Relaxed structures: Ta(110) on Sr-ended SrHfO3(010) (orthorhombic perovskite structure)

The metal film is strained to fit the substrate, and the learned potential PET-MAD placed it. DFT then relaxed the substrate's upper half and the film's two nearest planes, with the rest of the film rigid.

The substrate's slab alone (8 Hf, 24 O and 8 Sr atoms), relaxed in r2SCAN+rVV10:
40
Lattice="5.7537 5.781 0 -5.7537 5.781 0 0 0 27.0269" pbc="T T F"
O 1.328 4.439 5.5
O -4.205 7.33 5.503
O 1.549 7.33 5.503
O 1.328 10.22 5.5
Hf 0.057 2.867 5.801
Hf -2.933 5.758 5.801
Hf 2.821 5.758 5.801
Hf 0.057 8.648 5.801
O -1.362 1.368 6.042
O -1.515 4.258 6.043
O 4.238 4.258 6.043
O -1.362 7.149 6.042
O 0.405 2.977 7.725
Sr -0.032 5.629 7.725
O -3.282 5.868 7.725
O 2.471 5.868 7.725
Sr -2.844 8.519 7.725
Sr 2.909 8.519 7.725
O 0.405 8.758 7.725
Sr -0.032 11.41 7.725
O -1.185 1.202 9.552
O -1.688 4.093 9.552
O 4.065 4.093 9.552
O -1.185 6.984 9.552
Hf 0.018 2.92 9.819
Hf -2.892 5.809 9.819
Hf 2.861 5.809 9.819
Hf 0.018 8.701 9.819
O 1.714 1.733 10.037
O -4.587 4.623 10.038
O 1.167 4.623 10.038
O 1.714 7.514 10.037
Sr -0.117 0.222 11.658
Sr -2.758 3.112 11.658
Sr 2.996 3.112 11.658
Sr -0.117 6.003 11.658
O -0.337 2.755 11.81
O -2.534 5.645 11.81
O 3.22 5.645 11.81
O -0.337 8.536 11.81

The strained film alone (36 Ta atoms), relaxed in r2SCAN+rVV10:
36
Lattice="5.7537 5.781 0 -5.7537 5.781 0 0 0 27.0269" pbc="T T F"
Ta -0.82 2.808 14.037
Ta 2.377 3.451 14.037
Ta -2.738 4.735 14.037
Ta 0.459 5.378 14.037
Ta 3.655 6.02 14.037
Ta -4.656 6.662 14.037
Ta -1.459 7.305 14.037
Ta 1.738 7.947 14.037
Ta -0.18 9.874 14.037
Ta -0.503 0.557 16.346
Ta -2.42 2.484 16.346
Ta 0.776 3.127 16.346
Ta -4.338 4.411 16.346
Ta -1.142 5.054 16.346
Ta 2.055 5.696 16.346
Ta -3.06 6.981 16.346
Ta 0.137 7.623 16.346
Ta -1.781 9.55 16.346
Ta -0.824 2.801 18.696
Ta 2.372 3.443 18.696
Ta -2.742 4.728 18.696
Ta 0.454 5.37 18.696
Ta 3.651 6.013 18.696
Ta -4.66 6.655 18.696
Ta -1.463 7.297 18.696
Ta 1.733 7.94 18.696
Ta -0.185 9.867 18.696
Ta -0.504 0.553 21.026
Ta -2.422 2.48 21.026
Ta 0.774 3.122 21.026
Ta -4.34 4.407 21.026
Ta -1.144 5.049 21.026
Ta 2.053 5.691 21.026
Ta -3.062 6.976 21.026
Ta 0.135 7.618 21.026
Ta -1.783 9.545 21.026
